Relaxed point defects in BaTi4O9 (Pmmn)

Each is one defect in a periodic cell, named by the atoms that it adds and removes. Nearby atoms may have rearranged, and its site needn't be the most stable one. Unless it was free, the lattice is the bulk crystal's, which may come from another functional.

One interstitial P atom (Ba8O72PTi32, charge +2, atomic moments summing to 0.9 μB), loosely relaxed in r2SCAN:
113
Lattice="-7.5711 0 6.3231 7.5711 0 6.3231 0 14.571 0" pbc="T T T"
Ba 0.941 3.644 1.315
Ti 0.919 8.869 1.278
O 1.183 10.929 1.295
Ti 0.919 12.989 1.277
O -0.967 8.705 1.48
O -0.967 13.15 1.48
Ti -0.993 0.585 1.946
Ti -0.993 6.7 1.946
O 0.93 0.15 2.184
O 0.93 7.136 2.184
P 1.754 10.928 2.83
O -0.944 2.217 2.894
O 2.811 2.209 2.891
O -0.944 5.069 2.895
O 2.812 5.076 2.891
O 0.894 9.653 3.334
O 0.894 12.204 3.334
O -2.841 9.478 3.443
O -2.841 12.379 3.444
O -4.747 7.457 4.102
O -0.947 7.456 4.079
O 2.827 7.463 4.075
O -4.747 14.399 4.102
O -0.947 14.401 4.08
O 2.827 14.393 4.075
Ti -2.845 7.828 4.387
Ti 0.946 7.78 4.372
Ti 4.718 7.858 4.384
Ti -2.845 14.029 4.386
Ti 4.718 13.999 4.384
Ti 0.946 14.077 4.372
Ti -4.75 1.868 4.749
Ti -4.75 5.417 4.75
O 0.939 1.388 4.808
O 4.719 1.443 4.789
O -2.846 1.454 4.786
Ti -0.971 1.873 4.769
Ti 2.851 1.873 4.759
Ti -0.971 5.412 4.769
Ti 2.851 5.412 4.759
O -2.846 5.832 4.786
O 4.719 5.842 4.79
O 0.939 5.898 4.807
Ba -4.745 10.927 4.86
Ba -1.028 10.926 5.14
O -4.768 3.642 5.273
O -0.925 3.642 5.311
O 2.813 3.642 5.311
Ba 2.976 10.927 5.559
O 0.941 8.718 5.846
O -6.65 8.854 5.784
O -6.65 13.003 5.784
O 0.94 13.137 5.845
O -2.841 8.661 5.931
O 4.715 8.713 5.927
O 4.714 13.143 5.926
O -2.841 13.194 5.93
O -4.736 1.404 6.695
O -0.947 1.399 6.7
O 2.825 1.365 6.687
O 6.609 1.397 6.705
O -4.737 5.882 6.695
O -0.947 5.888 6.699
O 2.825 5.92 6.687
O 6.61 5.889 6.704
O -2.847 10.929 7.313
O 0.882 10.928 7.303
O 4.822 10.929 7.415
Ba -2.85 3.645 7.649
Ba 0.94 3.646 7.666
Ba 4.701 3.644 7.657
O -4.727 8.695 7.817
O -0.956 8.709 7.795
O 2.823 8.768 7.79
Ti 0.912 9.144 7.837
Ti 0.912 12.712 7.838
O -0.956 13.148 7.794
O 2.822 13.087 7.789
O -4.727 13.161 7.817
Ti 4.756 9.129 7.908
Ti -2.862 9.153 7.868
Ti -2.863 12.704 7.867
Ti 4.756 12.728 7.908
Ti 2.836 0.536 8.236
Ti -0.973 0.559 8.247
Ti -0.973 6.725 8.247
Ti 2.836 6.748 8.235
Ti -4.699 0.575 8.251
Ti -4.698 6.71 8.251
O 0.936 0.133 8.544
O -2.839 0.184 8.524
O 4.708 0.164 8.535
O -2.838 7.101 8.524
O 4.708 7.122 8.535
O 0.937 7.153 8.545
O -0.94 2.201 9.21
O 2.815 2.18 9.193
O -0.941 5.084 9.21
O 2.816 5.105 9.194
O -2.801 9.462 9.735
O 0.93 9.5 9.68
O -2.8 12.394 9.735
O 0.929 12.357 9.68
O -0.954 7.446 10.426
O -0.954 14.41 10.426
Ti 0.932 7.812 10.571
Ti 0.932 14.045 10.571
O 0.935 1.403 11.12
Ti -0.962 1.87 11.082
Ti -0.962 5.415 11.082
O 0.935 5.883 11.12
Ba -0.976 10.926 11.106
O -0.942 3.643 11.626

One interstitial P atom (Ba8O72PTi32, charge +4, atomic moments summing to 0.9 μB), loosely relaxed in r2SCAN:
113
Lattice="-7.5711 0 6.3231 7.5711 0 6.3231 0 14.571 0" pbc="T T T"
O 0.924 10.907 0.994
Ba 0.928 3.831 1.336
O -0.95 8.701 1.514
Ti 0.948 12.638 1.545
O -0.966 13.078 1.549
Ti 0.936 9.121 1.561
Ti -0.951 0.509 1.876
Ti -0.949 6.731 1.959
O 0.909 0.175 2.108
O 0.947 7.122 2.212
O -1.005 2.208 2.839
O 2.74 2.217 2.86
O -0.943 5.074 2.923
O 2.838 5.118 2.917
O -2.842 9.444 3.42
O 0.94 9.468 3.423
O 0.952 12.384 3.442
O -2.841 12.265 3.529
Ti -2.841 13.964 4.048
O -4.729 7.421 4.122
O -0.95 7.42 4.123
O 2.839 7.457 4.119
O -4.723 14.428 4.079
O -0.955 14.432 4.079
O 2.848 14.433 4.061
Ti -2.84 7.802 4.396
Ti 0.942 7.814 4.391
Ti 4.735 7.855 4.37
Ti 0.905 13.981 4.408
Ti 4.734 14.052 4.493
Ti -4.842 1.934 4.64
Ti -0.839 1.936 4.63
O 4.734 1.475 4.671
Ti 2.855 1.943 4.792
Ti -4.734 5.418 4.782
Ti -0.949 5.418 4.782
Ti 2.842 5.477 4.775
O -2.841 5.81 4.825
O 0.947 5.84 4.831
O 4.733 5.876 4.821
O -2.841 1.371 4.935
O 0.932 1.445 4.861
Ba -4.769 10.742 4.987
Ba -0.909 10.741 4.982
Ba 2.83 10.819 4.979
O 2.86 3.665 5.32
O -4.784 3.611 5.357
O -0.903 3.61 5.352
O -6.623 8.676 5.928
O -2.84 8.668 5.932
O 0.94 8.673 5.927
O 4.733 8.692 5.915
O -6.601 13.191 5.959
O 0.922 13.193 5.959
O 4.728 13.208 6
O -2.838 13.743 6.032
P -2.837 0.677 6.487
O 2.917 1.332 6.643
O 6.54 1.328 6.643
O -4.293 1.269 6.693
O -1.382 1.27 6.694
O -4.722 5.885 6.735
O -0.954 5.88 6.736
O 2.836 5.874 6.738
O 6.625 5.877 6.739
O -2.839 10.976 7.211
O 0.96 10.907 7.313
O 4.731 10.881 7.316
Ba 4.726 3.76 7.623
Ba 0.968 3.824 7.653
Ba -2.843 3.874 7.791
O -4.731 8.745 7.831
O -0.948 8.745 7.832
O 2.84 8.701 7.834
Ti 4.729 12.593 7.832
Ti -2.838 9.148 7.865
Ti 0.956 9.123 7.884
Ti 4.731 9.079 7.889
Ti -2.839 12.623 7.95
Ti 0.939 12.638 7.866
O -4.721 13.101 7.889
O -0.959 13.1 7.889
O 2.855 13.079 7.874
O -2.84 0.248 8.175
Ti 2.838 0.512 8.201
Ti 2.833 6.729 8.281
Ti -4.738 6.77 8.262
Ti -0.943 6.769 8.262
O 0.98 0.172 8.432
O 4.729 0.09 8.543
Ti -4.847 0.5 8.5
Ti -0.837 0.5 8.503
O 0.944 7.124 8.536
O 4.729 7.102 8.536
O -2.839 7.159 8.53
O -0.847 2.219 9.188
O 2.896 2.206 9.17
O -0.944 5.118 9.241
O 2.831 5.074 9.247
O -2.839 9.524 9.718
O 0.954 9.47 9.745
O 0.937 12.379 9.764
O -2.838 12.464 9.786
O -0.944 7.458 10.442
O -0.952 14.431 10.389
Ti 0.951 7.816 10.715
Ti 0.988 13.975 10.728
Ti -0.955 1.943 11.118
Ti -0.948 5.475 11.099
O 0.96 1.441 11.19
O 0.945 5.843 11.157
Ba -0.938 10.821 11.307
O -0.957 3.665 11.652

One interstitial S atom (Ba8O72STi32, charge -2), loosely relaxed in r2SCAN:
113
Lattice="-7.5711 0 6.3231 7.5711 0 6.3231 0 14.571 0" pbc="T T T"
O 0.924 10.926 0.983
Ba 0.935 3.641 1.374
O -0.947 8.746 1.541
Ti 0.985 9.132 1.484
Ti 0.985 12.721 1.484
O -0.947 13.104 1.542
Ti -0.947 0.525 1.946
Ti -0.947 6.756 1.944
O 0.943 0.156 2.228
O 0.943 7.122 2.228
O -0.946 2.179 2.9
O 2.788 2.227 2.927
O -0.946 5.098 2.898
O 2.795 5.053 2.925
O -2.909 9.481 3.373
O 1.02 9.481 3.368
O -2.911 12.367 3.371
O 1.023 12.368 3.368
O -4.734 7.432 4.127
O 2.845 7.432 4.124
O -0.943 7.486 4.126
O -4.734 14.416 4.127
O -0.943 14.361 4.127
O 2.844 14.418 4.125
Ti 4.742 7.807 4.34
Ti 4.742 14.046 4.34
Ti -2.845 7.858 4.366
Ti 0.962 7.861 4.365
Ti -2.846 13.988 4.366
Ti 0.962 13.987 4.366
Ba -0.936 10.924 4.489
O -2.823 1.388 4.837
O 0.934 1.387 4.836
O 4.719 1.471 4.819
Ti -0.945 1.844 4.78
Ti -4.72 1.868 4.774
Ti 2.827 1.87 4.774
Ti -4.722 5.409 4.772
Ti -0.946 5.432 4.776
Ti 2.828 5.409 4.772
O 4.72 5.811 4.818
O -2.825 5.886 4.834
O 0.935 5.888 4.833
Ba -4.749 10.924 4.927
Ba 2.849 10.925 4.925
O -0.947 3.639 5.195
O -4.677 3.639 5.326
O 2.779 3.639 5.329
O -6.652 8.668 5.89
O 4.76 8.67 5.892
O -2.832 8.775 5.887
O 0.944 8.774 5.888
O -2.83 13.072 5.887
O 0.942 13.074 5.888
O -6.652 13.184 5.891
O 4.759 13.182 5.892
O 6.626 1.338 6.716
O -4.731 1.442 6.734
O 2.837 1.441 6.736
O -4.733 5.838 6.73
O 2.839 5.841 6.733
O 6.627 5.944 6.714
O -0.944 1.583 6.762
O -0.945 5.697 6.76
O 4.754 10.926 7.309
O -3.616 10.925 7.426
O 1.724 10.925 7.427
S -0.946 10.925 7.563
Ba -2.841 3.638 7.678
Ba 0.944 3.64 7.68
Ba 4.738 3.641 7.697
O -0.945 8.436 7.78
O -4.734 8.63 7.796
O 2.84 8.63 7.802
Ti 4.693 9.132 7.811
Ti -2.797 9.257 7.802
Ti 0.908 9.258 7.803
Ti -2.799 12.589 7.801
Ti 0.909 12.59 7.802
Ti 4.694 12.72 7.81
O -4.731 13.222 7.796
O 2.838 13.223 7.801
O -0.946 13.416 7.782
Ti -4.715 0.558 8.26
Ti -0.95 0.635 8.274
Ti 2.819 0.56 8.265
Ti -0.95 6.642 8.272
Ti -4.716 6.722 8.257
Ti 2.82 6.72 8.263
O -2.851 0.249 8.564
O 0.956 0.248 8.565
O 4.735 0.157 8.554
O -2.851 7.041 8.559
O 0.955 7.035 8.562
O 4.735 7.121 8.553
O 2.884 5.05 9.248
O 2.888 2.228 9.252
O -0.947 2.296 9.3
O -0.949 4.985 9.299
O -2.809 9.442 9.711
O 0.916 9.441 9.711
O -2.809 12.411 9.711
O 0.915 12.411 9.712
O -0.947 7.384 10.429
O -0.947 14.47 10.43
Ti 0.938 7.806 10.661
Ti 0.938 14.046 10.662
O 0.961 1.47 11.141
Ti -0.946 1.897 11.113
Ti -0.947 5.385 11.113
O 0.96 5.81 11.138
Ba -0.941 10.925 11.162
O -0.947 3.641 11.77

One interstitial S atom (Ba8O72STi32), loosely relaxed in r2SCAN:
113
Lattice="-7.5711 0 6.3231 7.5711 0 6.3231 0 14.571 0" pbc="T T T"
O 0.956 10.925 1.019
Ba 0.925 3.639 1.359
Ti 0.967 9.128 1.521
Ti 0.966 12.723 1.52
O -0.958 8.785 1.591
O -0.959 13.066 1.593
Ti -0.956 0.536 1.945
Ti -0.956 6.745 1.944
O 0.935 0.148 2.209
O 0.935 7.131 2.21
O -0.952 2.184 2.883
O 2.789 2.226 2.899
O -0.951 5.096 2.881
O 2.791 5.052 2.899
O -2.986 9.451 3.382
O 1.04 9.462 3.401
O -2.989 12.4 3.381
O 1.041 12.389 3.399
O -4.759 7.403 4.111
O 2.841 7.41 4.117
O -0.964 7.477 4.123
O -4.759 14.447 4.111
O -0.965 14.374 4.122
O 2.84 14.44 4.117
Ba -0.99 10.928 4.223
Ti -2.871 7.829 4.382
Ti 0.948 7.822 4.386
Ti 4.733 7.804 4.368
Ti -2.873 14.021 4.383
Ti 0.947 14.028 4.386
Ti 4.732 14.047 4.367
O -2.848 1.423 4.817
O 0.923 1.429 4.816
O 4.715 1.478 4.81
Ti -4.746 1.879 4.777
Ti -0.965 1.856 4.763
Ti 2.822 1.874 4.765
Ti -4.745 5.399 4.776
Ti -0.965 5.423 4.762
Ti 2.823 5.404 4.765
O 0.924 5.849 4.816
O 4.716 5.803 4.81
O -2.848 5.856 4.817
Ba 2.843 10.926 4.856
Ba -4.723 10.925 5.005
O -0.976 3.64 5.216
O 2.789 3.639 5.307
O -4.719 3.639 5.352
O 0.972 8.628 5.938
O -6.656 8.664 5.926
O -2.89 8.724 5.902
O 4.758 8.657 5.921
O -2.887 13.125 5.901
O -6.658 13.187 5.925
O 0.967 13.222 5.938
O 4.758 13.196 5.921
O 6.619 1.327 6.703
O -4.749 1.4 6.716
O -0.966 1.538 6.744
O 2.834 1.456 6.724
O -0.966 5.74 6.743
O 2.835 5.824 6.724
O -4.748 5.878 6.715
O 6.62 5.955 6.702
S -0.171 10.925 7.183
O 1.527 10.925 7.298
O 4.704 10.926 7.337
O -2.771 10.925 7.421
Ba -2.867 3.639 7.649
Ba 0.934 3.64 7.628
Ba 4.726 3.64 7.67
O -1.013 8.482 7.833
O 2.839 8.608 7.815
O -4.72 8.696 7.819
Ti 4.684 9.125 7.821
Ti 4.682 12.728 7.82
O -4.72 13.153 7.817
O 2.838 13.245 7.813
O -1.012 13.366 7.834
Ti 0.941 9.004 7.887
Ti -2.824 9.104 7.851
Ti -2.824 12.746 7.851
Ti 0.94 12.843 7.887
Ti -4.752 0.577 8.27
Ti 2.852 0.612 8.269
Ti -0.984 0.658 8.279
Ti -0.983 6.618 8.28
Ti -4.753 6.701 8.27
Ti 2.852 6.669 8.269
O 0.938 0.213 8.535
O 4.731 0.18 8.538
O 0.939 7.065 8.535
O 4.731 7.101 8.537
O -2.873 0.236 8.558
O -2.873 7.043 8.558
O 2.847 2.247 9.242
O 2.848 5.033 9.241
O -0.956 2.281 9.276
O -0.956 4.995 9.277
O -2.816 9.442 9.738
O 0.925 9.445 9.727
O -2.816 12.408 9.738
O 0.925 12.405 9.728
O -0.954 7.386 10.429
O -0.955 14.465 10.429
Ti 0.929 7.799 10.707
Ti 0.928 14.052 10.707
O 0.939 1.466 11.134
Ti -0.962 1.895 11.116
Ti -0.961 5.385 11.116
O 0.94 5.814 11.134
Ba -0.937 10.925 11.245
O -0.951 3.64 11.755

One interstitial S atom (Ba8O72STi32, charge +2), loosely relaxed in r2SCAN:
113
Lattice="-7.5711 0 6.3231 7.5711 0 6.3231 0 14.571 0" pbc="T T T"
O 1.027 10.927 1.13
Ba 0.937 3.65 1.38
O -0.972 8.782 1.509
O -0.967 13.079 1.499
Ti 0.968 9.114 1.567
Ti 0.977 12.739 1.56
Ti -0.987 0.54 1.927
Ti -0.99 6.75 1.931
O 0.94 0.161 2.184
O 0.935 7.129 2.193
O -0.981 2.202 2.868
O 2.874 2.212 2.882
O -0.986 5.089 2.874
O 2.865 5.076 2.89
O 0.937 9.454 3.437
O 0.94 12.408 3.429
O -2.875 9.472 3.474
O -2.867 12.389 3.469
O -0.968 7.418 4.083
O 2.838 7.427 4.093
O -4.759 7.462 4.129
O -4.755 14.392 4.122
O -0.963 14.444 4.076
O 2.845 14.434 4.081
Ti 0.937 7.754 4.289
Ti 0.945 14.117 4.265
Ti -2.861 7.819 4.408
Ti 4.73 7.875 4.407
Ti -2.856 14.041 4.404
Ti 4.736 13.981 4.4
O 0.944 1.508 4.721
Ti -0.96 1.886 4.745
O 0.938 5.787 4.734
O 4.735 1.428 4.805
O -2.863 1.467 4.797
Ti -4.734 1.875 4.779
Ti 2.85 1.882 4.757
Ti -4.736 5.411 4.779
Ti -0.963 5.405 4.751
Ti 2.844 5.411 4.762
O -2.866 5.82 4.803
O 4.73 5.859 4.812
Ba -0.95 10.931 4.814
Ba 2.878 10.929 4.758
Ba -4.669 10.927 5.212
O -4.795 3.642 5.319
O -0.987 3.644 5.317
O 2.892 3.645 5.32
Ba 6.49 10.924 5.795
O -6.644 13.051 5.848
O 0.913 8.519 5.906
O -6.65 8.793 5.863
O 4.703 13.126 5.945
O -2.828 13.206 5.948
O 0.926 13.359 5.888
O -2.834 8.649 5.954
O 4.702 8.732 5.951
O -4.721 1.4 6.707
O -0.897 1.367 6.69
O 2.775 1.387 6.705
O 6.594 1.367 6.701
O -4.726 5.883 6.713
O -0.905 5.915 6.697
O 2.769 5.9 6.71
O 6.589 5.917 6.707
O 1.191 10.942 6.918
O -2.851 10.927 7.33
O 4.534 10.931 7.499
Ba 0.928 3.647 7.617
Ti 0.939 9.194 7.607
Ti 0.961 12.7 7.581
Ba -2.83 3.65 7.662
Ba 4.711 3.651 7.683
O -4.733 8.713 7.823
O 2.793 8.702 7.826
O -0.927 8.763 7.825
O -4.728 13.143 7.816
O -0.918 13.084 7.816
O 2.804 13.165 7.823
Ti 4.63 9.122 7.941
Ti -2.818 9.151 7.875
Ti -2.808 12.703 7.87
Ti 4.643 12.738 7.938
Ti -0.929 0.544 8.248
Ti -4.692 0.565 8.254
Ti 2.795 0.571 8.267
Ti -4.7 6.721 8.258
Ti -0.933 6.742 8.254
Ti 2.785 6.724 8.269
O -2.812 0.155 8.506
O 4.693 0.162 8.531
O -2.82 7.128 8.514
O 4.687 7.129 8.535
O 0.934 0.058 8.594
O 0.927 7.223 8.601
O -0.908 2.177 9.218
O 2.77 2.203 9.231
O -0.914 5.107 9.224
O 2.77 5.087 9.233
S 0.022 10.906 9.464
O 1.047 9.672 9.642
O 1.029 12.153 9.613
O -2.848 9.469 9.739
O -2.845 12.386 9.733
O -0.956 7.48 10.441
O -0.951 14.375 10.434
Ti 0.921 7.764 10.742
Ti 0.924 14.085 10.731
Ti -0.986 1.87 11.093
Ti -0.991 5.415 11.098
O 0.927 1.367 11.195
O 0.924 5.91 11.199
O -0.945 3.641 11.635

One interstitial S atom (Ba8O72STi32, charge +4), loosely relaxed in r2SCAN:
113
Lattice="-7.5711 0 6.3231 7.5711 0 6.3231 0 14.571 0" pbc="T T T"
Ti 0.909 8.814 1.24
Ti 0.912 13.037 1.243
Ba 0.949 3.644 1.301
O 1.209 10.928 1.304
O -0.934 8.68 1.476
O -0.931 13.173 1.482
Ti -1.003 0.621 1.96
Ti -1.005 6.661 1.958
O 0.934 0.151 2.178
O 0.933 7.13 2.171
S 1.702 10.922 2.796
O -0.933 2.226 2.913
O 2.812 2.219 2.909
O -0.936 5.058 2.914
O 2.813 5.066 2.91
O 0.912 9.714 3.313
O 0.92 12.13 3.323
O -2.806 9.475 3.429
O -2.806 12.381 3.431
O -0.937 7.446 4.077
O 2.819 7.446 4.075
O -4.743 7.47 4.096
O -4.742 14.387 4.096
O -0.936 14.411 4.08
O 2.821 14.411 4.078
Ti 0.946 7.684 4.419
Ti -2.842 7.836 4.385
Ti 4.714 7.866 4.384
Ti -2.84 14.021 4.386
Ti 4.717 13.994 4.385
Ti 0.947 14.176 4.421
O -2.853 1.447 4.786
O 4.732 1.432 4.79
Ti -4.755 1.869 4.754
Ti -1.002 1.885 4.793
Ti 2.886 1.885 4.782
Ti -4.756 5.417 4.754
Ti -1.001 5.401 4.793
Ti 2.885 5.401 4.782
O -2.853 5.839 4.784
O 4.73 5.856 4.789
Ba -4.72 10.927 4.788
O 0.941 1.429 4.857
O 0.94 5.859 4.855
Ba -1.067 10.93 5.208
O -4.777 3.643 5.263
O 2.871 3.643 5.344
O -0.972 3.643 5.355
Ba 3.013 10.932 5.545
O 0.94 8.719 5.835
O -6.657 8.868 5.777
O -6.657 12.992 5.78
O 0.941 13.142 5.838
O -2.855 8.673 5.93
O 4.734 8.72 5.925
O 4.738 13.139 5.927
O -2.854 13.185 5.932
O -4.74 1.41 6.704
O -0.959 1.363 6.694
O 2.84 1.353 6.688
O 6.616 1.416 6.714
O -4.739 5.873 6.703
O -0.961 5.923 6.694
O 2.838 5.933 6.688
O 6.611 5.867 6.713
O -2.897 10.928 7.335
O 0.902 10.929 7.286
O 4.825 10.929 7.413
Ba -2.855 3.642 7.663
Ba 0.947 3.644 7.678
Ba 4.697 3.644 7.666
O -4.772 8.679 7.804
O -0.969 8.747 7.8
O 2.843 8.773 7.791
Ti 0.92 9.147 7.823
Ti 0.921 12.71 7.824
O -0.968 13.109 7.804
O 2.845 13.083 7.79
O -4.77 13.175 7.808
Ti -2.87 9.148 7.861
Ti 4.751 9.137 7.899
Ti -2.868 12.708 7.863
Ti 4.755 12.72 7.902
Ti 2.842 0.541 8.241
Ti 2.841 6.745 8.241
Ti -0.975 0.548 8.252
Ti -4.69 0.609 8.271
Ti -4.69 6.675 8.27
Ti -0.976 6.738 8.251
O 0.937 0.118 8.535
O -2.847 0.168 8.52
O 4.72 0.161 8.53
O -2.847 7.119 8.519
O 4.719 7.125 8.529
O 0.936 7.167 8.536
O -0.937 2.184 9.204
O 2.811 2.173 9.199
O -0.939 5.102 9.204
O 2.81 5.112 9.199
O -2.886 9.474 9.726
O 0.943 9.506 9.664
O -2.887 12.383 9.729
O 0.945 12.352 9.666
O -0.957 7.472 10.413
O -0.956 14.386 10.413
Ti 0.935 7.813 10.544
Ti 0.937 14.044 10.544
Ba -0.988 10.928 11.022
O 0.934 1.382 11.121
Ti -0.952 1.87 11.08
Ti -0.954 5.417 11.079
O 0.933 5.905 11.122
O -0.938 3.643 11.597

One interstitial S atom (Ba8O72STi32, charge -1, atomic moments summing to 0.8 μB), loosely relaxed in r2SCAN:
113
Lattice="-7.5711 0 6.3231 7.5711 0 6.3231 0 14.571 0" pbc="T T T"
O 0.87 10.925 0.993
Ba 0.939 3.64 1.347
O -0.947 8.714 1.532
Ti 0.951 9.134 1.486
Ti 0.95 12.717 1.486
O -0.947 13.136 1.531
Ti -0.95 0.56 1.947
Ti -0.949 6.719 1.947
O 0.935 0.173 2.229
O 0.936 7.105 2.229
O -0.947 2.198 2.917
O 2.815 2.229 2.922
O -0.947 5.081 2.916
O 2.818 5.05 2.921
O -2.892 9.473 3.369
O 1.004 9.473 3.367
O -2.894 12.376 3.368
O 1.004 12.376 3.366
O -4.726 7.433 4.126
O 2.837 7.432 4.124
O -0.944 7.479 4.133
O -4.726 14.417 4.125
O -0.944 14.37 4.133
O 2.837 14.417 4.123
Ti 4.734 7.818 4.341
Ti 4.734 14.034 4.34
Ti -2.84 7.862 4.38
Ti 0.956 7.864 4.378
Ti -2.841 13.986 4.379
Ti 0.955 13.984 4.378
Ba -0.935 10.925 4.528
O -2.829 1.396 4.834
O 0.94 1.395 4.832
O 4.725 1.454 4.803
Ti -4.722 1.866 4.776
Ti -0.944 1.85 4.791
Ti 2.829 1.867 4.775
Ti -4.723 5.411 4.775
Ti -0.945 5.429 4.79
Ti 2.829 5.411 4.774
O 4.726 5.827 4.803
O -2.83 5.881 4.834
O 0.941 5.882 4.832
Ba -4.749 10.925 4.906
Ba 2.846 10.926 4.905
O -4.691 3.639 5.319
O -0.944 3.639 5.285
O 2.795 3.639 5.322
O -6.649 8.67 5.895
O 4.759 8.673 5.894
O -2.828 8.809 5.892
O 0.939 8.806 5.893
O -2.828 13.041 5.892
O 0.939 13.044 5.893
O -6.649 13.181 5.895
O 4.758 13.179 5.893
O -4.744 1.444 6.731
O 2.849 1.442 6.731
O 6.625 1.388 6.717
O -0.943 1.457 6.737
O -4.744 5.835 6.73
O -0.943 5.824 6.736
O 2.85 5.836 6.73
O 6.625 5.892 6.716
O 4.812 10.925 7.315
O -3.701 10.925 7.459
O 1.81 10.926 7.464
Ba -2.831 3.639 7.679
Ba 0.933 3.64 7.683
Ba 4.733 3.639 7.669
S -0.946 10.925 7.675
O -4.761 8.619 7.793
O -0.946 8.608 7.812
O 2.869 8.619 7.796
Ti 4.73 9.134 7.81
Ti -2.909 9.255 7.823
Ti 1.02 9.254 7.824
Ti -2.911 12.594 7.822
Ti 1.019 12.596 7.824
Ti 4.729 12.717 7.809
O -4.761 13.232 7.793
O -0.947 13.245 7.811
O 2.868 13.232 7.796
Ti -4.735 0.576 8.266
Ti -0.949 0.551 8.264
Ti 2.836 0.576 8.267
Ti -4.735 6.702 8.265
Ti -0.949 6.729 8.264
Ti 2.836 6.702 8.266
O -2.855 0.177 8.535
O 0.959 0.177 8.536
O -2.855 7.105 8.533
O 0.959 7.103 8.536
O 4.74 0.173 8.553
O 4.74 7.106 8.553
O -0.947 2.228 9.242
O 2.863 2.228 9.246
O -0.949 5.053 9.241
O 2.863 5.05 9.245
O -2.853 9.463 9.722
O 0.962 9.461 9.722
O -2.853 12.389 9.722
O 0.961 12.39 9.722
O -0.946 7.418 10.417
O -0.946 14.435 10.417
Ti 0.948 7.818 10.665
Ti 0.947 14.034 10.665
O 0.954 1.454 11.126
Ti -0.947 1.878 11.088
Ti -0.948 5.403 11.088
O 0.953 5.826 11.124
Ba -0.938 10.926 11.161
O -0.944 3.64 11.673

One interstitial S atom (Ba8O72STi32, charge +1, atomic moments summing to 0.7 μB), loosely relaxed in r2SCAN:
113
Lattice="-7.5711 0 6.3231 7.5711 0 6.3231 0 14.571 0" pbc="T T T"
Ba 0.95 3.545 1.322
O -0.941 9.592 1.383
Ti 1.225 9.23 1.455
Ti 1.056 12.656 1.52
O -0.947 13.194 1.562
S -0.944 11.192 1.686
Ti -0.95 0.553 1.971
Ti -0.942 6.564 2.028
O 0.897 7.189 2.14
O 0.967 0.146 2.213
O -0.945 2.193 2.928
O 2.853 2.21 2.941
O -0.944 5 2.9
O 2.784 5.042 2.921
O -2.873 9.488 3.342
O 0.986 9.49 3.341
O -2.898 12.389 3.415
O 1.01 12.387 3.416
O -0.945 7.432 4.027
O -4.719 7.433 4.109
O 2.83 7.435 4.109
O -0.944 14.401 4.115
O -4.743 14.403 4.153
O 2.852 14.406 4.154
Ti -2.828 7.87 4.323
Ti 0.937 7.871 4.321
Ti 4.729 7.808 4.38
Ti -2.838 14.015 4.378
Ti 0.951 14.015 4.378
Ti 4.738 14.005 4.407
O -2.833 1.424 4.825
O 0.948 1.424 4.825
Ti -4.723 1.85 4.798
Ti -0.942 1.854 4.793
Ti 2.838 1.855 4.798
Ti -4.707 5.398 4.797
Ti 2.816 5.403 4.796
O 4.72 5.829 4.813
O -2.817 5.873 4.803
O 0.929 5.875 4.801
Ba 2.829 10.944 4.836
Ba -4.71 10.951 4.836
O 4.735 1.418 4.861
Ti -0.946 5.419 4.863
Ba -0.948 10.96 5.055
O -4.711 3.631 5.329
O -0.942 3.639 5.315
O 2.82 3.635 5.331
O -6.698 8.685 5.937
O -2.775 8.738 5.867
O 0.889 8.739 5.867
O 4.813 8.684 5.935
O -6.683 13.088 5.938
O -2.815 13.133 5.916
O 0.923 13.132 5.915
O 4.79 13.09 5.939
O -0.944 1.428 6.746
O 6.626 1.401 6.748
O -4.712 5.834 6.731
O -0.942 5.835 6.741
O 2.823 5.835 6.732
O 6.63 5.885 6.715
O -4.714 1.429 6.754
O 2.817 1.433 6.753
O -5.837 10.912 7.332
O 3.95 10.911 7.332
O -2.701 10.915 7.385
O 0.813 10.915 7.386
Ba 4.726 3.547 7.644
Ba -2.833 3.608 7.701
Ba 0.942 3.607 7.704
O -4.627 8.595 7.777
O -0.941 8.645 7.846
O 2.744 8.596 7.778
Ti -2.776 9.125 7.83
Ti 0.894 9.126 7.831
Ti 4.466 9.229 7.778
Ti 4.622 12.657 7.844
O -4.677 13.202 7.831
O -0.948 13.168 7.846
O 2.782 13.201 7.831
Ti -2.818 12.714 7.857
Ti 0.923 12.716 7.856
Ti -4.721 0.57 8.294
Ti -0.951 0.577 8.294
Ti 2.82 0.57 8.292
Ti -4.739 6.655 8.284
Ti -0.942 6.65 8.327
Ti 2.851 6.655 8.285
O 4.707 0.148 8.535
O 4.789 7.188 8.461
O -2.826 0.172 8.578
O 0.928 0.173 8.58
O -2.832 7.053 8.557
O 0.947 7.055 8.559
O 2.899 5.041 9.244
O -0.947 2.21 9.267
O 2.827 2.208 9.264
O -0.943 5.027 9.259
O -2.851 9.438 9.715
O 0.966 9.439 9.717
O -2.846 12.375 9.738
O 0.95 12.374 9.738
O -0.943 7.411 10.43
O -0.947 14.407 10.461
Ti 0.956 7.808 10.704
Ti 0.938 14.004 10.731
Ba -0.951 10.888 10.985
Ti -0.943 1.848 11.126
Ti -0.943 5.394 11.144
O 0.966 5.829 11.136
O 0.949 1.416 11.183
O -0.94 3.626 11.681
